Relaxed structures: Pm-3m YbIn(111) on P6322 BaAl2O4(0001)

1 cell of YbIn(111) on 1 of BaAl2O4(0001), with [01-1] along [11-20]; the film is strained by −2.0% and −2.0% in the plane and +0.8% along its normal. The learned potential PET-MAD placed the film on the substrate, for up to three pairs of terminations. DFT then relaxed up to 6 Å on each side of the interface, with the rest of the substrate held and the rest of the film rigid, and the same atoms of each slab alone.

The interface (10 Al, 5 Ba, 6 In, 20 O and 6 Yb atoms), relaxed in r2SCAN+rVV10:
47
Lattice="5.1834 0 0 -2.5917 4.489 0 0 0 48" pbc="T T F"
O 2.599 1.495 6.92
Ba 2.587 4.488 7.179
Al 2.592 1.497 8.65
O 3.359 0.008 9.235
O 0.914 1.577 9.226
O 3.496 2.91 9.232
Al -0.001 2.993 9.709
Ba -0.001 0.001 11.449
O 0 2.989 11.45
Al 0 2.993 13.191
O 1.823 0 13.668
O -0.911 1.579 13.668
O 1.68 2.91 13.668
Al 2.592 1.496 14.146
Ba 0 0 15.885
O 2.592 1.496 15.885
Al 2.592 1.496 17.624
O 3.361 0 18.101
O 0.911 1.579 18.101
O -1.68 2.91 18.101
Al 0 2.993 18.579
Ba 0 0 20.318
O 0 2.993 20.318
Al 0 2.993 22.057
O 1.823 0 22.535
O -0.911 1.579 22.535
O 1.68 2.91 22.535
Al 2.592 1.496 23.024
Ba -2.59 4.488 24.708
O 2.595 1.495 24.769
Al 2.596 1.495 26.521
O 0.876 1.55 26.947
O -1.678 2.955 26.951
O 0.816 4.467 26.952
Al 0.007 2.99 27.557
Yb -2.583 4.487 28.618
In 0.011 2.994 30.233
Yb 2.593 1.506 31.21
In -0.008 0.017 32.164
Yb -0.002 3.006 33.37
In 2.597 1.506 34.43
Yb 0.006 0.009 35.518
In 0.003 3.007 36.569
Yb 2.596 1.508 37.74
In 0.006 0.007 39.267
Yb 0.003 3.004 40.124
In 2.591 1.51 40.903

The slab of P6322 BaAl2O4(0001) alone (10 Al, 5 Ba and 20 O atoms), relaxed in r2SCAN+rVV10:
35
Lattice="5.1834 0 0 -2.5917 4.489 0 0 0 33.6" pbc="T T F"
O 2.599 1.495 6.685
Ba 2.587 4.488 6.944
Al 2.592 1.497 8.415
O 3.359 0.008 9
O 0.914 1.577 8.991
O 3.496 2.91 8.996
Al -0.001 2.993 9.474
Ba -0.001 0.001 11.214
O 0 2.989 11.215
Al 0 2.993 12.956
O 1.823 0 13.433
O -0.911 1.579 13.433
O 1.68 2.91 13.433
Al 2.592 1.496 13.91
Ba 0 0 15.65
O 2.592 1.496 15.65
Al 2.592 1.496 17.389
O 3.361 0 17.866
O 0.911 1.579 17.866
O -1.68 2.91 17.866
Al 0 2.993 18.344
Ba 0 0 20.083
O 0 2.993 20.083
Al 0 2.993 21.822
O 1.823 0 22.3
O -0.911 1.579 22.3
O 1.68 2.91 22.3
Al 2.592 1.496 22.78
Ba 5.169 0.005 24.52
O 2.605 1.494 24.519
Al 2.577 1.506 26.27
O 3.32 0.007 26.72
O 0.891 1.614 26.665
O 3.493 2.911 26.71
Al -0.023 3.005 26.9

The strained slab of Pm-3m YbIn(111) alone (6 In and 6 Yb atoms), relaxed in r2SCAN+rVV10:
12
Lattice="5.1834 0 0 -2.5917 4.489 0 0 0 25.6" pbc="T T F"
Yb 0.034 0 6.933
In 0.033 2.993 7.984
Yb 2.614 1.503 9.103
In 0.012 0.013 10.204
Yb 0.016 3.003 11.313
In 2.614 1.503 12.411
Yb 0.022 0.007 13.499
In 0.02 3.005 14.549
Yb 2.613 1.505 15.721
In 0.022 0.004 17.247
Yb 0.019 3.002 18.105
In 2.607 1.507 18.883

The interface (10 Al, 5 Ba, 6 In, 20 O and 6 Yb atoms), relaxed in r2SCAN+rVV10:
47
Lattice="5.1834 0 0 -2.5917 4.489 0 0 0 50.4" pbc="T T F"
O 2.599 1.495 7.497
Ba 2.587 4.488 7.756
Al 2.592 1.497 9.227
O 3.359 0.008 9.812
O 0.914 1.577 9.803
O 3.496 2.91 9.808
Al -0.001 2.993 10.286
Ba -0.001 0.001 12.026
O 0 2.989 12.027
Al 0 2.993 13.767
O 1.823 0 14.245
O -0.911 1.579 14.245
O 1.68 2.91 14.245
Al 2.592 1.496 14.722
Ba 0 0 16.462
O 2.592 1.496 16.462
Al 2.592 1.496 18.201
O 3.361 0 18.678
O 0.911 1.579 18.678
O -1.68 2.91 18.678
Al 0 2.993 19.156
Ba 0 0 20.895
O 0 2.993 20.895
Al 0 2.993 22.634
O 1.823 0 23.112
O -0.911 1.579 23.112
O 1.68 2.91 23.112
Al 2.592 1.497 23.593
Ba 5.055 0.053 25.301
O 2.727 1.447 25.336
O 0.581 2.173 26.841
Al 2.252 1.689 26.986
O 2.612 0.282 27.934
O 3.171 2.852 27.89
Al -0.28 3.064 28.085
Yb 2.927 1.364 29.901
In 0.319 2.765 30.771
In -2.275 4.285 32.016
Yb 0.298 2.778 33.705
In 2.886 1.282 34.734
Yb -2.3 4.276 35.798
In 0.291 2.78 36.886
Yb 2.884 1.284 38.002
In -2.302 4.278 39.212
Yb 0.29 2.778 40.275
In 2.878 1.283 41.352
Yb -2.305 4.271 42.568

The strained slab of Pm-3m YbIn(111) alone (6 In and 6 Yb atoms), relaxed in r2SCAN+rVV10:
12
Lattice="5.1834 0 0 -2.5917 4.489 0 0 0 25.6" pbc="T T F"
In 0.21 2.798 6.761
Yb 2.807 1.3 7.691
In -2.366 4.287 8.593
Yb 0.216 2.795 9.929
In 2.808 1.298 11.061
Yb -2.388 4.298 12.113
In 0.204 2.801 13.201
Yb 2.796 1.305 14.317
In -2.389 4.299 15.527
Yb 0.203 2.799 16.59
In 2.79 1.304 17.667
Yb -2.393 4.292 18.882

The interface (10 Al, 5 Ba, 6 In, 20 O and 6 Yb atoms), relaxed in r2SCAN+rVV10:
47
Lattice="5.1834 0 0 -2.5917 4.489 0 0 0 48" pbc="T T F"
Al 2.585 1.495 6.677
O 3.333 0.004 6.895
O 0.919 1.592 6.888
O 3.5 2.888 6.908
Al -0.005 2.991 7.328
O 0.004 2.99 9.078
Ba 2.587 4.488 9.062
Al 0 2.993 10.816
O 1.823 0 11.294
O -0.911 1.579 11.294
O 1.68 2.91 11.294
Al 2.592 1.496 11.771
Ba 0 0 13.51
O 2.592 1.496 13.51
Al 2.592 1.496 15.249
O 3.361 0 15.727
O 0.911 1.579 15.727
O -1.68 2.91 15.727
Al 0 2.993 16.204
Ba 0 0 17.944
O 0 2.993 17.944
Al 0 2.993 19.683
O 1.823 0 20.16
O -0.911 1.579 20.16
O 1.68 2.91 20.16
Al 2.592 1.496 20.638
O 2.593 1.497 22.382
Ba 2.587 4.487 22.377
Al 2.583 1.492 24.126
O 0.901 1.589 24.599
O 3.507 2.896 24.615
O 0.744 4.476 24.605
Al -0.008 2.986 25.159
Ba 2.58 4.485 26.654
O 0.001 2.983 26.913
Yb -0.007 2.985 29.11
In 2.585 4.48 30.273
Yb 2.592 1.483 31.327
In 0.009 2.973 32.424
Yb 2.597 4.471 33.557
In 2.592 1.481 34.645
Yb 0 2.977 35.733
In 2.595 4.478 36.783
Yb 2.593 1.483 37.955
In -0.002 2.976 39.481
Yb 2.592 4.477 40.338
In 2.592 1.489 41.117

The slab of P6322 BaAl2O4(0001) alone (10 Al, 5 Ba and 20 O atoms), relaxed in r2SCAN+rVV10:
35
Lattice="5.1834 0 0 -2.5917 4.489 0 0 0 33.6" pbc="T T F"
Al 2.585 1.495 6.696
O 3.333 0.004 6.914
O 0.919 1.592 6.906
O 3.5 2.888 6.926
Al -0.005 2.991 7.347
O 0.004 2.99 9.096
Ba 2.587 4.488 9.08
Al 0 2.993 10.835
O 1.823 0 11.312
O -0.911 1.579 11.312
O 1.68 2.91 11.312
Al 2.592 1.496 11.79
Ba 0 0 13.529
O 2.592 1.496 13.529
Al 2.592 1.496 15.268
O 3.361 0 15.746
O 0.911 1.579 15.746
O -1.68 2.91 15.746
Al 0 2.993 16.223
Ba 0 0 17.962
O 0 2.993 17.962
Al 0 2.993 19.701
O 1.823 0 20.179
O -0.911 1.579 20.179
O 1.68 2.91 20.179
Al 2.592 1.496 20.656
O 2.608 1.552 22.4
Ba 2.565 4.445 22.378
Al 2.551 1.398 24.136
O 0.711 4.338 24.475
O 0.851 1.439 24.582
O 3.463 2.74 24.797
Al 0.003 2.881 25.183
Ba 2.495 4.375 26.648
O 0.227 2.993 26.898
